Relaxed point defects in SrCa3P2I2 (R-3m)

Each is one defect in a periodic cell, named by the atoms that it adds and removes. Nearby atoms may have rearranged, and its site needn't be the most stable one. Unless it was free, the lattice is the bulk crystal's, which may come from another functional.

Rb in place of one Sr atom (Ca24I16P16RbSr7, charge +1, atomic moments summing to 1 μB), relaxed in r2SCAN:
64
Lattice="-8.7218 -5.0355 7.5747 0 10.0711 7.5747 -8.7218 5.0355 -7.5747" pbc="T T T"
I -8.721 5.035 -7.564
Ca -10.957 3.758 -5.259
Ca -6.49 3.758 -5.26
Ca -8.724 7.597 -5.252
P -13.079 2.518 -3.786
P -4.367 2.517 -3.787
P -8.722 10.064 -3.789
Rb -8.723 5.035 -2.015
I -13.09 -0.002 0.004
I -8.724 0.015 -0.014
I -4.356 -0.002 0.003
I -10.985 3.724 0.047
I -6.463 3.727 0.048
I -2.178 3.772 0.001
I -4.374 7.545 -0.015
I -8.723 7.651 0.04
I -6.544 11.341 0.008
Sr -13.064 2.541 2.207
Sr -4.381 2.54 2.207
Sr -8.723 10.026 2.198
Ca -10.888 -1.265 2.389
Ca -6.559 -1.265 2.389
Ca -8.723 2.513 2.384
Ca -15.254 6.312 2.391
Ca -10.918 6.305 2.393
Ca -6.529 6.305 2.393
Ca -2.192 6.312 2.392
Ca -13.094 10.053 2.391
Ca -4.353 10.052 2.39
P -15.234 1.262 3.715
P -2.213 1.261 3.716
P -8.723 12.554 3.715
P -8.723 -2.516 3.785
P -10.921 1.252 3.787
P -6.524 1.252 3.787
P -13.095 5.028 3.79
P -8.723 5.038 3.776
P -4.351 5.027 3.789
P -15.261 8.81 3.785
P -10.896 8.836 3.789
P -6.55 8.836 3.79
P -2.185 8.811 3.784
Ca -13.062 -0.021 5.209
Ca -4.385 -0.021 5.209
Ca -15.26 3.802 5.198
Ca -10.913 3.776 5.184
Ca -6.533 3.776 5.183
Ca -2.187 3.802 5.197
Ca -8.723 7.565 5.184
Ca -10.941 11.305 5.214
Ca -6.505 11.305 5.214
Sr -8.723 -0.004 5.342
Sr -13.082 7.557 5.339
Sr -4.364 7.556 5.338
I -6.545 -1.265 7.575
I -8.723 2.513 7.569
I -4.352 2.513 7.558
I -10.907 6.297 7.571
I -6.54 6.297 7.57
I -2.179 6.305 7.583
Sr -8.723 5.031 9.801
Ca -8.723 2.542 12.743
Ca -10.883 6.279 12.746
Ca -6.563 6.279 12.745

Rb in place of one Sr atom (Ca24I16P16RbSr7, charge +3), loosely relaxed in r2SCAN:
64
Lattice="-8.7218 -5.0355 7.5747 0 10.0711 7.5747 -8.7218 5.0355 -7.5747" pbc="T T T"
Ca -6.373 3.688 -5.411
Ca -10.948 3.679 -5.349
Ca -8.654 7.647 -5.347
P -8.603 4.983 -4.369
P -8.681 2.83 -3.77
P -6.774 6.118 -3.758
Rb -8.815 5.105 -1.367
I -12.995 7.501 -0.122
I -8.729 0.112 -0.024
I -4.463 7.501 -0.022
I -4.281 0.039 0.115
I -6.317 3.636 0.09
I -11.278 3.651 0.079
I -2.17 3.68 0.108
I -8.806 7.969 0.079
Ca -10.889 -1.232 2.339
Ca -6.58 -1.208 2.339
Sr -13.207 2.435 2.323
Ca -2.245 6.308 2.332
Ca -4.378 10.053 2.335
Sr -8.712 10.237 2.324
Sr -4.409 2.552 2.355
Ca -15.278 6.298 2.355
Ca -10.975 6.346 2.442
Ca -13.089 10.093 2.359
Ca -8.779 2.493 2.45
Ca -6.548 6.367 2.451
P -4.334 -2.42 3.768
P -10.995 1.242 3.829
P -13.179 4.998 3.8
P -0.068 4.97 3.759
P -8.76 5.062 3.751
P -10.913 8.926 3.804
P -6.574 8.911 3.828
P -6.528 1.258 3.87
P -4.353 5.035 3.866
Ca -13.099 -0.101 5.229
Ca -10.969 3.782 5.196
Ca -6.598 3.816 5.245
Ca -8.757 7.618 5.198
Ca -6.461 11.405 5.225
Sr -8.816 -0.032 5.345
Ca -15.347 3.83 5.263
Sr -13.121 7.58 5.306
Sr -4.38 7.66 5.343
Ca -10.985 11.387 5.266
Ca -4.709 -0.186 5.43
Ca -2.192 4.185 5.423
I -8.741 2.488 7.548
I -15.295 6.328 7.528
I -10.936 6.318 7.516
I -6.522 6.33 7.547
I -13.125 10.089 7.527
I -6.666 -1.316 7.617
I -2.204 6.433 7.62
Sr -8.747 5.055 9.691
P -6.534 3.777 11.23
P -10.931 3.759 11.261
P -13.066 7.546 11.321
P -8.717 7.59 11.267
Ca -8.719 2.608 12.632
Ca -10.845 6.264 12.645
Ca -6.618 6.251 12.64
I -8.741 5.032 14.763

Rb in place of one Sr atom (Ca24I16P16RbSr7, atomic moments summing to 0.5 μB), loosely relaxed in r2SCAN:
64
Lattice="-8.7218 -5.0355 7.5747 0 10.0711 7.5747 -8.7218 5.0355 -7.5747" pbc="T T T"
Ca -10.852 3.756 -5.171
Ca -6.582 3.752 -5.174
Ca -8.719 7.594 -5.232
P -13.074 2.522 -3.785
P -4.36 2.522 -3.784
Rb -8.72 5.018 -2.016
I -8.718 0.004 0.001
I -4.353 -0.003 0.004
I -8.718 7.649 0.032
I -10.99 3.734 0.064
I -6.447 3.736 0.064
Sr -13.063 2.538 2.201
Sr -4.369 2.537 2.205
Sr -8.717 10.056 2.221
Ca -10.894 -1.258 2.392
Ca -6.541 -1.258 2.395
Ca -8.72 2.509 2.382
Ca -15.243 6.313 2.393
Ca -10.913 6.298 2.389
Ca -6.524 6.299 2.39
Ca -2.194 6.314 2.393
Ca -13.068 10.06 2.398
Ca -4.369 10.059 2.398
P -15.229 1.311 3.721
P -2.205 1.312 3.724
P -8.718 12.526 3.723
P -10.915 1.255 3.792
P -6.523 1.256 3.79
P -13.089 5.03 3.79
P -8.718 5.028 3.778
P -4.348 5.032 3.789
P -10.906 8.798 3.788
P -6.531 8.797 3.788
Ca -13.082 -0.01 5.194
Ca -4.351 -0.007 5.193
Ca -15.264 3.808 5.194
Ca -10.912 3.777 5.175
Ca -6.523 3.777 5.175
Ca -2.174 3.807 5.193
Ca -8.718 7.562 5.164
Ca -10.86 11.321 5.156
Ca -6.576 11.32 5.154
Sr -8.717 -0.006 5.337
Sr -13.082 7.556 5.344
Sr -4.356 7.556 5.343
I -8.72 -5.025 7.567
I -10.892 -1.251 7.572
I -6.544 -1.254 7.571
I -13.081 2.517 7.562
I -8.718 2.524 7.562
I -4.358 2.519 7.564
I -15.254 6.302 7.565
I -10.898 6.297 7.573
I -6.538 6.297 7.573
I -2.184 6.302 7.566
I -13.088 10.067 7.577
Sr -8.717 5.04 9.794
P -8.719 0.014 11.349
P -10.899 3.784 11.352
P -6.537 3.783 11.353
P -8.719 7.555 11.354
Ca -8.718 2.545 12.748
Ca -10.888 6.287 12.746
Ca -6.547 6.288 12.745

Rb in place of one Sr atom (Ca24I16P16RbSr7, charge +2, atomic moments summing to 0.2 μB), relaxed in r2SCAN:
64
Lattice="-8.7218 -5.0355 7.5747 0 10.0711 7.5747 -8.7218 5.0355 -7.5747" pbc="T T T"
Ca -10.937 3.805 -5.263
Ca -8.761 7.579 -5.254
P -8.356 4.838 -4.563
P -8.627 2.764 -3.786
P -6.699 6.099 -3.763
Rb -9.001 5.194 -1.63
I -8.735 0.1 -0.021
I -4.444 7.516 -0.02
I -4.328 0.059 0.081
I -11.229 3.657 0.133
I -6.469 3.739 0.082
I -2.21 3.72 0.082
I -8.782 7.896 0.131
Sr -13.212 2.441 2.306
Sr -4.431 2.563 2.333
Ca -2.252 6.293 2.348
Ca -4.363 10.027 2.349
Sr -8.719 10.226 2.3
Ca -10.861 -1.228 2.351
Ca -6.571 -1.19 2.351
Ca -8.787 2.517 2.438
Ca -15.295 6.284 2.365
Ca -10.979 6.342 2.441
Ca -6.571 6.359 2.437
Ca -13.086 10.112 2.366
P -4.332 -2.411 3.791
P -10.992 1.245 3.829
P -13.183 4.995 3.811
P -0.074 4.968 3.791
P -8.778 5.074 3.785
P -10.913 8.927 3.812
P -6.572 8.908 3.828
P -6.568 1.276 3.863
P -4.387 5.059 3.86
Ca -13.099 -0.098 5.242
Ca -10.976 3.777 5.206
Ca -6.609 3.823 5.242
Ca -8.754 7.626 5.205
Ca -6.463 11.405 5.236
Ca -15.35 3.793 5.259
Sr -13.118 7.578 5.311
Ca -10.956 11.404 5.257
Ca -4.645 -0.086 5.388
Sr -8.802 -0.024 5.361
Ca -2.245 4.074 5.384
Sr -4.376 7.645 5.357
I -4.338 2.503 7.53
I -15.28 6.288 7.517
I -10.942 6.325 7.531
I -13.087 10.097 7.517
I -6.672 -1.316 7.632
I -8.758 2.498 7.557
I -6.538 6.353 7.558
I -2.202 6.433 7.632
Sr -8.743 5.055 9.702
Ca -14.926 8.62 9.696
P -10.925 3.75 11.266
P -6.539 3.781 11.255
P -8.705 7.595 11.269
P -13.01 7.517 11.362
Ca -8.736 2.588 12.662
Ca -10.826 6.257 12.661
Ca -6.606 6.279 12.667
I -8.789 5.061 14.729

Rb in place of one Sr atom (Ca48I32P32RbSr15, charge -1), relaxed in r2SCAN:
128
Lattice="-8.7218 -15.1066 0 -17.4436 0 0 -8.7218 -5.0355 -15.1493" pbc="T T T"
Sr -30.488 -17.601 -12.961
Sr -21.841 -17.601 -12.961
Sr -26.164 -10.114 -12.961
Sr -17.444 -10.071 -12.922
Ca -19.638 -13.846 -12.75
Ca -15.25 -13.846 -12.75
Ca -21.81 -10.083 -12.751
Ca -13.076 -10.083 -12.75
Ca -19.617 -6.282 -12.75
Ca -17.443 -17.68 -12.721
Ca -26.166 -17.642 -12.749
Ca -28.36 -13.835 -12.748
Ca -23.971 -13.835 -12.747
Ca -24.035 -6.264 -12.721
Ca -15.27 -6.281 -12.749
Ca -10.852 -6.265 -12.72
P -28.334 -18.879 -11.362
P -23.996 -18.878 -11.361
P -32.633 -18.839 -11.447
P -19.697 -18.838 -11.446
P -30.517 -15.096 -11.361
P -26.166 -15.107 -11.363
P -21.813 -15.096 -11.361
P -17.444 -15.105 -11.359
P -28.348 -11.338 -11.36
P -23.981 -11.338 -11.36
P -19.625 -11.33 -11.359
P -15.262 -11.329 -11.36
P -26.164 -7.642 -11.448
P -21.805 -7.553 -11.36
P -17.443 -7.552 -11.36
P -13.083 -7.553 -11.36
Ca -28.359 -16.373 -9.968
Ca -23.971 -16.371 -9.97
Ca -19.644 -16.406 -9.995
Ca -15.242 -16.406 -9.997
Ca -26.164 -12.573 -9.973
Ca -17.444 -12.577 -9.968
Ca -24.03 -8.805 -9.992
Ca -19.615 -8.817 -9.967
Ca -15.271 -8.816 -9.966
Ca -10.856 -8.805 -9.992
Ca -21.83 -4.995 -9.996
Ca -13.055 -4.996 -9.996
Sr -21.803 -12.587 -9.789
Sr -13.083 -12.586 -9.79
Sr -17.443 -5.035 -9.791
Rb -8.723 -5.038 -9.586
I -21.817 -17.616 -7.559
I -13.074 -17.616 -7.561
I -23.987 -13.845 -7.564
I -19.627 -13.833 -7.552
I -15.265 -13.831 -7.553
I -10.904 -13.846 -7.563
I -21.794 -10.081 -7.55
I -17.445 -10.071 -7.564
I -8.724 -10.084 -7.558
I -19.609 -6.303 -7.552
I -17.446 -2.517 -7.563
I -17.437 -17.521 -7.485
I -13.094 -10.084 -7.549
I -23.893 -6.339 -7.486
I -15.28 -6.297 -7.548
I -10.998 -6.339 -7.478
Sr -26.166 -15.106 -5.351
Sr -17.444 -15.08 -5.329
Sr -21.786 -7.563 -5.331
Sr -13.103 -7.564 -5.33
Ca -21.802 -15.119 -5.177
Ca -13.087 -15.12 -5.177
Ca -23.997 -11.32 -5.178
Ca -19.607 -11.319 -5.174
Ca -15.282 -11.319 -5.173
Ca -10.892 -11.319 -5.177
Ca -17.444 -7.573 -5.172
Ca -8.722 -7.558 -5.188
Ca -19.639 -3.771 -5.178
Ca -15.25 -3.77 -5.178
Ca -10.91 -3.772 -5.188
Ca -6.534 -3.774 -5.189
P -23.986 -16.364 -3.788
P -19.625 -16.361 -3.782
P -10.902 -16.364 -3.788
P -21.802 -12.585 -3.786
P -17.444 -12.583 -3.767
P -13.086 -12.586 -3.786
P -8.722 -12.587 -3.789
P -19.623 -8.813 -3.768
P -15.265 -8.812 -3.768
P -10.905 -8.813 -3.781
P -6.54 -8.814 -3.781
P -17.444 -5.037 -3.787
P -13.087 -5.035 -3.78
P -8.722 -5.033 -3.778
P -4.357 -5.036 -3.78
P -6.542 -1.256 -3.781
Ca -23.995 -13.852 -2.393
Ca -19.618 -13.856 -2.383
Ca -15.268 -13.856 -2.383
Ca -10.892 -13.851 -2.393
Ca -21.811 -10.06 -2.381
Ca -13.076 -10.06 -2.382
Ca -19.633 -6.293 -2.38
Ca -15.253 -6.291 -2.381
Ca -10.917 -6.301 -2.392
Ca -6.527 -6.301 -2.393
Ca -17.443 -2.505 -2.392
Ca -8.722 -2.498 -2.39
Sr -17.442 -10.067 -2.229
Sr -8.722 -10.068 -2.221
Sr -13.081 -2.517 -2.221
Sr -4.361 -2.516 -2.221
I -26.165 -15.102 -0.03
I -21.786 -15.096 -0.027
I -17.443 -15.101 -0.004
I -13.097 -15.095 -0.025
I -23.969 -11.315 -0.025
I -19.601 -11.31 -0.023
I -15.285 -11.313 -0.021
I -10.917 -11.315 -0.024
I -17.44 -7.58 -0.021
I -13.087 -7.552 -0.006
I -4.361 -7.55 -0.005
I -8.725 -7.547 -0.006
I -19.621 -3.792 -0.022
I -15.26 -3.793 -0.023
I -10.899 -3.779 -0.005
I -6.544 -3.775 -0.005
